Relaxed crystal structures

AsSe2 (P21), relaxed in r2SCAN:
{"group": "P2_1", "cell": {"a": 7.686, "b": 10.685, "c": 8.354, "beta": 105.79}, "sites": [["As", "2a", 0.0512, 0, 0.3791], ["As", "2a", 0.0964, 0.5081, 0.1573], ["As", "2a", 0.2477, 0.2904, 0.9297], ["As", "2a", 0.3877, 0.2986, 0.4671], ["Se", "2a", 0.0289, 0.285, 0.6542], ["Se", "2a", 0.0415, 0.2881, 0.112], ["Se", "2a", 0.2469, 0.982, 0.6632], ["Se", "2a", 0.2778, 0.014, 0.2193], ["Se", "2a", 0.2968, 0.5101, 0.9717], ["Se", "2a", 0.3049, 0.5134, 0.4357], ["Se", "2a", 0.3876, 0.786, 0.692], ["Se", "2a", 0.4199, 0.8177, 0.2468]]}

BiS2 (C2/m), relaxed in r2SCAN+rVV10:
{"group": "C2/m", "cell": {"a": 15.835, "b": 4.021, "c": 11.403, "beta": 127.47}, "sites": [["Bi", "4i", 0.1053, 0, 0.3844], ["Bi", "4i", 0.203, 0, 0.1047], ["S", "4i", 0.0358, 0.5, 0.948], ["S", "4i", 0.0771, 0.5, 0.5347], ["S", "4i", 0.1565, 0, 0.8409], ["S", "4i", 0.2134, 0.5, 0.3491]]}

BiS2 (Cmc21), relaxed in r2SCAN+rVV10:
{"group": "Cmc2_1", "cell": {"a": 4.028, "b": 14.063, "c": 10.15}, "sites": [["Bi", "4a", 0, 0.0597, 0], ["Bi", "4a", 0, 0.2792, 0.2351], ["S", "4a", 0, 0.0848, 0.746], ["S", "4a", 0, 0.2954, 0.491], ["S", "4a", 0, 0.3702, 0.7722], ["S", "4a", 0, 0.42, 0.9631]]}

SbS2 (C2/m), relaxed in r2SCAN+rVV10:
{"group": "C2/m", "cell": {"a": 15.302, "b": 3.91, "c": 11.586, "beta": 124.03}, "sites": [["Sb", "4i", 0.1174, 0, 0.4148], ["Sb", "4i", 0.1868, 0, 0.0783], ["S", "4i", 0.168, 0, 0.8527], ["S", "4i", 0.2874, 0, 0.6442], ["S", "4i", 0.4187, 0, 0.4486], ["S", "4i", 0.4686, 0, 0.0597]]}

AsSe2 (C2), relaxed in r2SCAN+rVV10:
{"group": "C2", "cell": {"a": 15.449, "b": 4.167, "c": 11.922, "beta": 124.1}, "sites": [["As", "4c", 0.1322, 0, 0.4403], ["As", "4c", 0.1841, 0.9136, 0.059], ["Se", "4c", 0.0333, 0.2791, 0.932], ["Se", "4c", 0.0916, 0.3678, 0.5662], ["Se", "4c", 0.168, 0.7928, 0.8515], ["Se", "4c", 0.2039, 0.3793, 0.3512]]}

AsSe2 (P21), relaxed in r2SCAN+rVV10:
{"group": "P2_1", "cell": {"a": 6.974, "b": 10.387, "c": 4.416, "beta": 108.54}, "sites": [["As", "2a", 0.0332, 0.503, 0.3823], ["As", "2a", 0.3157, 0.2854, 0.0185], ["Se", "2a", 0.028, 0.2813, 0.2308], ["Se", "2a", 0.3146, 0.5079, 0.887], ["Se", "2a", 0.2674, 0.9988, 0.4346], ["Se", "2a", 0.3913, 0.7877, 0.4881]]}

AsSe2 (C2), relaxed in r2SCAN+rVV10:
{"group": "C2", "cell": {"a": 15.504, "b": 4.111, "c": 12.056, "beta": 124.01}, "sites": [["As", "4c", 0.1317, 0, 0.4412], ["As", "4c", 0.1842, 0.7428, 0.0588], ["Se", "4c", 0.0348, 0.3652, 0.9348], ["Se", "4c", 0.0916, 0.376, 0.5662], ["Se", "4c", 0.1669, 0.8624, 0.8527], ["Se", "4c", 0.2043, 0.39, 0.3538]]}

AsSe2 (P-1), relaxed in r2SCAN+rVV10:
{"group": "P-1", "cell": {"a": 8.196, "b": 7.936, "c": 10.04, "alpha": 98.67, "beta": 82.71, "gamma": 101.8}, "sites": [["As", "2i", 0.7844, 0.0772, 0.4546], ["As", "2i", 0.8691, 0.5888, 0.4146], ["As", "2i", 0.2693, 0.0895, 0.0406], ["As", "2i", 0.3507, 0.617, 0.0808], ["Se", "2i", 0.6013, 0.2907, 0.5491], ["Se", "2i", 0.6327, 0.8252, 0.5721], ["Se", "2i", 0.9307, 0.1488, 0.6542], ["Se", "2i", 0.934, 0.6252, 0.6437], ["Se", "2i", 0.1084, 0.2689, 0.9456], ["Se", "2i", 0.1478, 0.8012, 0.9205], ["Se", "2i", 0.4697, 0.1001, 0.8467], ["Se", "2i", 0.4771, 0.5759, 0.8518]]}
